Relaxed structures from a DFT study of interstitial H in amorphous In-Ga-Zn oxide (In:Ga:Zn = 1:4:1)

They can include metastable forms and reference structures, such as a clean host or a free molecule. Learned potentials proposed many of the starting structures, and made any amorphous part.

A periodic cell (Ga48HIn12O102Zn12, charge -1), relaxed in HSE06:
175
Lattice="12.8658 0 0 0 12.8658 0 0 0 12.8658" pbc="T T T"
O 10.184 1.498 0.089
O 4.682 6.317 0.057
O 12.126 3.582 0.156
Ga 9.724 6.725 0.367
O 7.339 1.897 0.509
Ga 8.662 0.6 0.621
O 1.709 6.918 0.629
In 6.57 7.1 0.573
Zn 7.909 10.017 0.63
O 4.371 0.328 0.687
Ga 7.902 3.861 0.766
O 11.51 7.029 0.81
Ga 4.263 11.262 0.762
Zn 4.658 4.509 0.854
O 9.52 4.846 0.863
O 0.262 9.314 0.904
Zn 12.182 5.254 1.033
H 2.126 12.522 0.996
O 2.295 11.576 1.078
Ga 5.645 1.539 1.317
Ga 11.308 2.342 1.273
O 6.644 5.175 1.523
O 6.493 8.944 1.497
In 1.559 2.981 1.691
O 12.752 1.405 1.941
O 9.295 10.063 2.009
O 3.222 4.694 2.186
Ga 1.985 6.048 2.186
O 9.151 7.001 2.211
O 5.281 3.056 2.343
O 9.241 0.342 2.383
O 4.41 10.666 2.532
O 11.884 11.474 2.506
Ga 12.618 9.717 2.561
O 8.114 3.368 2.657
O 0.46 5.135 2.672
Ga 10.032 11.579 2.688
O 6.379 0.512 2.762
O 10.852 3.175 2.854
In 9.513 5.018 3.037
Ga 9.612 8.526 3.016
Ga 5.669 9.392 3.034
Ga 0.035 0.041 3.117
O 2.923 7.288 3.193
Zn 2.624 11.053 3.184
Ga 6.555 4.299 3.344
O 2.252 2.582 3.627
Ga 3.89 3.442 3.578
O 11.299 8.937 3.597
O 1.284 9.768 3.562
O 1.761 12.719 3.623
In 8.072 1.537 3.811
O 5.682 7.738 3.885
O 6.509 10.683 4.12
Ga 5.7 12.365 4.131
O 4.946 4.849 4.245
Ga 4.297 6.529 4.171
O 7.671 5.557 4.292
Ga 11.299 2.275 4.404
O 10.708 5.706 4.527
Ga 2.001 8.315 4.504
O 8.39 8.667 4.451
O 9.556 11.437 4.487
O 11.836 0.475 4.569
Ga 2.775 1.033 4.63
O 0.402 7.444 4.627
O 4.4 1.954 4.713
In 12.806 5.398 4.801
O 4.027 12.249 4.949
O 6.929 3.062 4.957
Ga 7.287 7.24 5.003
Ga 8.093 10.416 4.989
O 9.654 1.992 5.174
O 12.501 3.288 5.307
O 3.33 9.333 5.309
O 6.87 0.383 5.373
Ga 12.019 8.723 5.389
Ga 11.007 11.952 5.564
O 3.414 6.852 5.753
O 12.18 10.59 5.76
Ga 5.822 1.912 5.868
O 1.753 4.831 5.927
Zn 7.708 4.465 6.1
Ga 3.538 10.968 6.21
O 1.981 1.527 6.275
Ga 10.25 6.028 6.324
Ga 1.11 3.187 6.404
O 10.66 8.071 6.437
O 6.166 7.571 6.467
O 8.501 6.748 6.552
Ga 4.458 8.28 6.577
O 1.803 11.509 6.628
O 8.104 10.614 6.788
O 9.479 4.316 6.855
O 12.02 5.808 6.866
O 0.499 8.605 6.872
Ga 9.762 2.513 6.984
Zn 8.04 12.694 7.049
O 4.86 10.071 7.121
O 10.239 12.561 7.079
Zn 9.133 8.831 7.213
Ga 2.723 5.891 7.251
Ga 0.517 10.354 7.395
O 5.18 2.211 7.52
O 6.489 4.98 7.526
Ga 1.925 0.254 7.586
O 8.265 1.69 7.657
Ga 12.73 7.172 7.848
Ga 7.176 6.73 7.911
O 11.24 2.019 7.954
O 3.5 4.398 8.08
O 3.895 7.43 8.125
O 6.409 12.515 8.214
O 0.917 3.276 8.253
O 3.556 12.505 8.27
Ga 5.315 3.92 8.421
In 6.488 10.428 8.351
Ga 11.46 12.843 8.426
O 1.461 6.499 8.549
O 7.677 8.622 8.502
O 12.066 10.911 8.551
O 0.492 0.348 8.677
O 1.937 9.905 8.849
Ga 5.055 0.839 8.902
Ga 12.082 3.255 9.026
Ga 2.502 3.382 9.275
O 11.7 7.715 9.293
Ga 2.965 8.421 9.327
Ga 7.972 1.658 9.461
O 11.113 4.734 9.524
Ga 3.129 11.204 9.545
O 7.861 6.357 9.598
O 3.501 1.921 9.703
O 6.32 2.426 9.738
O 4.311 9.812 9.844
O 9.221 2.808 10.148
O 10.912 0.071 10.185
O 5.143 4.697 10.153
In 11.9 9.715 10.26
In 8.947 4.803 10.355
Ga 11.518 6.274 10.431
O 6.913 10.378 10.43
O 8.124 0.161 10.484
Zn 1.633 6.041 10.525
O 12.417 2.346 10.635
In 8.223 8.32 10.562
O 9.835 9.783 10.622
O 5.166 0.045 10.661
In 0.386 0.189 10.789
O 1.86 4.124 10.82
Zn 4.916 6.43 10.85
O 3.109 7.289 10.78
Zn 9.546 11.669 10.877
O 2.411 11.955 11.03
Zn 10.555 1.802 11.082
Ga 5.956 3.449 11.233
O 9.924 6.4 11.345
O 0.636 8.746 11.269
Ga 6.733 12.068 11.266
O 6.073 7.96 11.356
Ga 5.279 9.63 11.413
O 0.026 6.121 11.59
O 12.578 11.311 11.584
In 3.598 1.082 11.681
Ga 0.766 3.105 11.94
O 7.458 4.305 11.873
O 1.552 1.39 12.053
In 1.435 10.409 12.332
O 4.834 2.82 12.539
O 3.606 9.641 12.617
O 5.805 11.003 12.607
O 8.383 8.007 12.694
O 8.341 11.822 12.691
Ga 0.155 7.699 12.767
Zn 3.291 7.708 12.762

A periodic cell (Ga48In12O102Zn12), relaxed in r2SCAN:
174
Lattice="12.8658 0 0 0 12.8658 0 0 0 12.8658" pbc="T T T"
O 10.221 1.552 0.019
O 4.65 6.212 0.117
Ga 9.695 6.753 0.34
O 7.404 1.888 0.472
O 12.63 3.471 0.472
Ga 8.709 0.576 0.59
O 1.696 6.816 0.571
In 6.55 7.066 0.589
Zn 7.892 10.01 0.635
O 4.411 0.363 0.675
Ga 8.006 3.83 0.725
Zn 4.553 4.389 0.745
O 9.713 4.792 0.833
O 11.482 7.025 0.799
Ga 4.224 11.312 0.793
Zn 11.955 5.206 0.93
O 0.228 9.227 0.936
O 2.382 11.463 1.089
Ga 5.71 1.507 1.265
Ga 11.321 2.187 1.291
O 6.788 5.15 1.486
O 6.478 8.93 1.493
O 2.86 4.308 1.878
O 12.815 1.316 1.984
O 9.294 10.043 2.013
Ga 1.956 5.955 2.122
In 1.044 3.11 2.25
O 5.282 3.064 2.222
O 9.135 6.956 2.195
O 9.382 0.373 2.336
O 11.918 11.42 2.517
O 8.189 3.337 2.629
Ga 12.614 9.64 2.592
O 4.529 10.823 2.638
O 6.443 0.479 2.709
O 0.381 5.108 2.697
Ga 10.062 11.552 2.683
O 11.01 3.139 2.833
Ga 9.6 8.493 3.003
Ga 5.687 9.4 3.041
Zn 2.566 10.999 2.979
In 9.521 5 3.051
O 2.891 7.148 3.159
Ga 0.11 12.789 3.174
Ga 6.564 4.28 3.268
Ga 3.876 3.317 3.462
O 11.276 8.894 3.628
O 1.293 9.711 3.574
O 1.806 12.631 3.735
In 8.085 1.484 3.792
O 2.22 2.545 3.794
O 5.686 7.717 3.858
O 4.844 4.825 3.995
Ga 5.675 12.28 4.027
O 6.56 10.638 4.145
Ga 4.308 6.527 4.178
O 7.641 5.526 4.284
Ga 11.316 2.219 4.437
Ga 2.013 8.261 4.506
O 8.414 8.628 4.458
O 9.566 11.447 4.483
O 11.86 0.431 4.576
O 4.445 1.891 4.591
O 10.694 5.668 4.564
O 0.392 7.415 4.625
Ga 2.841 0.926 4.722
O 6.896 3.045 4.888
In 12.792 5.396 4.886
Ga 7.288 7.221 4.997
Ga 8.135 10.384 5.006
O 4.111 12.284 5.076
O 9.655 2.01 5.153
O 6.889 0.333 5.315
O 12.58 3.24 5.254
O 3.353 9.305 5.283
Ga 12.019 8.699 5.41
Ga 11.02 11.918 5.583
O 3.404 6.837 5.741
Ga 5.83 1.842 5.815
O 12.196 10.556 5.769
O 1.759 4.827 5.941
Zn 7.692 4.41 6.063
Ga 3.538 10.944 6.204
O 2.055 1.506 6.347
Ga 1.174 3.154 6.405
Ga 10.222 6.003 6.364
O 6.141 7.534 6.447
O 10.681 8.036 6.494
O 8.487 6.739 6.551
Ga 4.45 8.274 6.578
O 1.808 11.502 6.659
O 8.133 10.591 6.808
O 9.441 4.293 6.886
O 11.996 5.755 6.917
O 0.533 8.57 6.877
Ga 9.738 2.484 6.987
Zn 8.03 12.639 6.99
O 4.854 10.046 7.14
O 10.259 12.552 7.092
Zn 9.139 8.808 7.244
Ga 2.727 5.889 7.273
Ga 0.552 10.322 7.414
O 5.149 2.157 7.458
O 6.472 4.943 7.474
O 8.219 1.644 7.573
Ga 1.949 0.232 7.662
O 11.252 2.011 7.909
Ga 7.138 6.703 7.892
Ga 12.722 7.156 7.861
O 3.513 4.373 8.058
O 3.875 7.408 8.122
O 6.457 12.513 8.249
O 0.915 3.293 8.261
O 3.589 12.456 8.287
Ga 5.325 3.865 8.386
In 6.476 10.41 8.391
Ga 11.498 12.8 8.436
O 7.658 8.6 8.499
O 1.434 6.444 8.563
O 12.101 10.898 8.565
O 0.507 0.376 8.748
Ga 5.037 0.811 8.885
Ga 12.045 3.296 8.947
O 1.95 9.894 8.898
Ga 2.521 3.38 9.264
O 11.712 7.723 9.31
Ga 7.914 1.564 9.378
Ga 3.006 8.424 9.363
O 11.056 4.755 9.483
O 7.798 6.33 9.582
Ga 3.156 11.194 9.599
O 3.456 1.878 9.683
O 6.291 2.397 9.678
O 4.355 9.8 9.869
O 9.182 2.76 9.995
O 5.17 4.672 10.127
O 10.939 0.03 10.201
In 8.926 4.768 10.244
In 11.946 9.712 10.299
Ga 11.473 6.282 10.42
O 8.136 0.163 10.531
Zn 1.595 6.073 10.528
O 6.943 10.34 10.483
O 5.16 0.011 10.644
O 12.302 2.437 10.619
In 8.222 8.298 10.564
O 9.86 9.757 10.61
O 1.928 4.159 10.836
Zn 4.927 6.384 10.845
O 3.127 7.237 10.78
In 0.408 0.168 10.868
Zn 9.533 11.622 10.867
Zn 10.461 1.755 10.962
O 2.411 12.006 11.05
Ga 6.001 3.425 11.197
O 9.866 6.4 11.319
O 0.681 8.705 11.301
Ga 6.718 12.047 11.286
O 6.067 7.894 11.392
Ga 5.281 9.587 11.488
O 12.828 6.013 11.598
In 3.575 1.034 11.696
Ga 0.722 3.136 11.744
O 12.6 11.283 11.654
O 7.531 4.254 11.836
O 1.538 1.528 12.094
O 4.847 2.784 12.461
In 1.465 10.395 12.465
O 3.69 9.516 12.625
O 5.797 11.019 12.646
O 8.378 8.036 12.708
O 8.39 11.791 12.704
Zn 3.293 7.646 12.766
Ga 0.15 7.655 12.767
